Relaxed surfaces of Pt (Fm-3m)

Miller indices refer to the conventional cell with roughly a = 3.9 Å. A slab's termination, or an adsorbate's site, needn't be the most stable one. Unless it was free, the lattice is the bulk crystal's, which may come from another functional.

A (111) slab (Pt7), relaxed in LDA:
7
Lattice="2.7533 0 0 -1.3767 2.3844 0 0 0 27.7084" pbc="T T F"
Pt 0 0 7.121
Pt 0 1.59 9.377
Pt 1.377 0.795 11.614
Pt 0 0 13.854
Pt 0 1.59 16.094
Pt 1.377 0.795 18.331
Pt 0 0 20.587

A (221) slab (Pt24), relaxed in LDA:
24
Lattice="2.7533 0 0 0 8.2599 0 0 0 29.1461" pbc="T T F"
Pt 0 0.162 7.291
Pt 1.377 2.375 7.799
Pt 0 4.563 8.342
Pt 1.377 6.791 8.906
Pt 0 0.889 9.803
Pt 1.377 3.236 10.387
Pt 0 5.531 10.958
Pt 1.377 7.758 11.669
Pt 0 1.813 12.309
Pt 1.377 4.145 12.932
Pt 0 6.431 13.613
Pt 1.377 0.459 14.279
Pt 0 2.754 14.868
Pt 1.377 5.041 15.533
Pt 0 7.327 16.214
Pt 1.377 1.399 16.837
Pt 0 3.714 17.477
Pt 1.377 5.941 18.188
Pt 0 8.237 18.759
Pt 1.377 2.323 19.343
Pt 0 4.681 20.24
Pt 1.377 6.909 20.804
Pt 0 0.837 21.347
Pt 1.377 3.051 21.855

A (311) slab (Pt26), relaxed in LDA:
26
Lattice="2.7533 0 0 0 9.1317 0 0 0 29.4822" pbc="T T F"
Pt 0 9.037 7.377
Pt 0 2.386 8.344
Pt 1.377 6.939 8.271
Pt 0 4.891 9.239
Pt 1.377 0.387 9.612
Pt 1.377 2.972 10.619
Pt 0 7.408 10.626
Pt 1.377 5.394 11.764
Pt 0 0.865 11.857
Pt 0 3.358 12.98
Pt 1.377 7.873 12.965
Pt 1.377 1.248 14.159
Pt 0 5.82 14.164
Pt 1.377 3.733 15.324
Pt 0 8.293 15.318
Pt 0 1.623 16.502
Pt 1.377 6.239 16.517
Pt 0 4.116 17.625
Pt 1.377 8.719 17.718
Pt 1.377 2.008 18.863
Pt 0 6.705 18.857
Pt 1.377 4.593 19.87
Pt 0 0.09 20.243
Pt 0 2.595 21.138
Pt 1.377 7.173 21.212
Pt 0 5.076 22.105

A (211) slab (Pt20), relaxed in LDA:
20
Lattice="2.7533 0 0 0 6.7442 0 0 0 29.3215" pbc="T T F"
Pt 0 6.545 7.321
Pt 1.377 4.351 7.884
Pt 0 2.177 8.542
Pt 1.377 0.009 9.587
Pt 0 4.459 10.271
Pt 1.377 2.264 11.074
Pt 0 0.015 11.907
Pt 1.377 4.502 12.659
Pt 0 2.259 13.476
Pt 1.377 6.743 14.272
Pt 0 4.497 15.049
Pt 1.377 2.237 15.845
Pt 0 6.739 16.663
Pt 1.377 4.481 17.414
Pt 0 2.232 18.248
Pt 1.377 0.037 19.051
Pt 0 4.487 19.734
Pt 1.377 2.32 20.78
Pt 0 0.145 21.438
Pt 1.377 4.695 22.001

A (221) slab (Pt48), relaxed in LDA:
48
Lattice="2.7533 0 0 0 16.5199 0 0 0 29.7951" pbc="T T F"
Pt 0 0.223 7.302
Pt 1.377 2.431 7.833
Pt 1.377 10.689 7.926
Pt 0 4.626 8.428
Pt 0 12.897 8.374
Pt 1.377 15.109 8.925
Pt 1.377 6.829 8.995
Pt 0 9.068 9.544
Pt 0 0.915 9.821
Pt 1.377 3.242 10.43
Pt 1.377 11.457 10.419
Pt 0 5.535 11.041
Pt 0 13.799 10.966
Pt 1.377 7.819 11.605
Pt 1.377 16.034 11.681
Pt 0 1.815 12.341
Pt 0 10.059 12.286
Pt 1.377 12.375 12.919
Pt 1.377 4.142 12.979
Pt 0 6.445 13.607
Pt 0 14.686 13.591
Pt 1.377 8.725 14.237
Pt 1.377 0.461 14.299
Pt 0 2.755 14.902
Pt 0 11.011 14.893
Pt 1.377 13.305 15.496
Pt 1.377 5.042 15.558
Pt 0 7.322 16.188
Pt 0 15.601 16.204
Pt 1.377 9.625 16.816
Pt 1.377 1.392 16.876
Pt 0 3.708 17.509
Pt 0 11.952 17.454
Pt 1.377 14.253 18.114
Pt 1.377 5.948 18.191
Pt 0 8.231 18.754
Pt 0 16.488 18.829
Pt 1.377 2.309 19.376
Pt 1.377 10.525 19.365
Pt 0 12.851 19.974
Pt 0 4.698 20.251
Pt 1.377 6.938 20.8
Pt 1.377 15.177 20.87
Pt 0 0.869 21.421
Pt 0 9.141 21.367
Pt 1.377 3.078 21.87
Pt 1.377 11.335 21.962
Pt 0 13.543 22.493

A (331) slab (Pt17), relaxed in LDA:
17
Lattice="2.7533 0 0 1.3767 6.0007 0 0 0 28.5127" pbc="T T F"
Pt 2.753 0.107 7.284
Pt 1.377 2.246 7.966
Pt 2.753 4.369 8.781
Pt 2.753 0.614 9.863
Pt 1.377 2.866 10.663
Pt 2.753 5.029 11.587
Pt 2.753 1.267 12.462
Pt 1.377 3.476 13.374
Pt 2.753 5.685 14.256
Pt 2.753 1.893 15.139
Pt 1.377 4.102 16.051
Pt 1.377 0.34 16.926
Pt 2.753 2.503 17.85
Pt 1.377 4.755 18.65
Pt 1.377 1 19.732
Pt 2.753 3.123 20.547
Pt 1.377 5.262 21.228

A (110) slab (Pt22), relaxed in LDA:
22
Lattice="2.7533 0 0 0 7.7876 0 0 0 29.3632" pbc="T T F"
Pt 0 7.762 7.345
Pt 1.377 1.944 8.461
Pt 1.377 5.801 8.48
Pt 0 3.868 9.685
Pt 0 7.782 9.991
Pt 1.377 1.999 11.235
Pt 1.377 5.769 11.221
Pt 0 0.006 12.635
Pt 0 3.885 12.604
Pt 1.377 1.967 14.012
Pt 1.377 5.821 13.97
Pt 0 3.914 15.393
Pt 0 7.768 15.351
Pt 1.377 1.941 16.728
Pt 1.377 5.85 16.759
Pt 0 3.965 18.143
Pt 0 7.735 18.128
Pt 1.377 1.952 19.372
Pt 1.377 5.867 19.678
Pt 0 0.002 20.903
Pt 0 3.933 20.883
Pt 1.377 1.973 22.018

A (311) slab (Pt13), relaxed in LDA:
13
Lattice="2.7533 0 0 -1.3767 4.5659 0 0 0 28.3082" pbc="T T F"
Pt 1.377 4.43 7.282
Pt 0 2.355 8.148
Pt 1.377 0.418 9.502
Pt 1.377 2.917 10.614
Pt 0 0.846 11.813
Pt 0 3.327 12.983
Pt 1.377 1.245 14.154
Pt 1.377 3.729 15.326
Pt 0 1.644 16.496
Pt 0 4.139 17.694
Pt 1.377 2.072 18.807
Pt 0 0.136 20.161
Pt 0 2.627 21.026
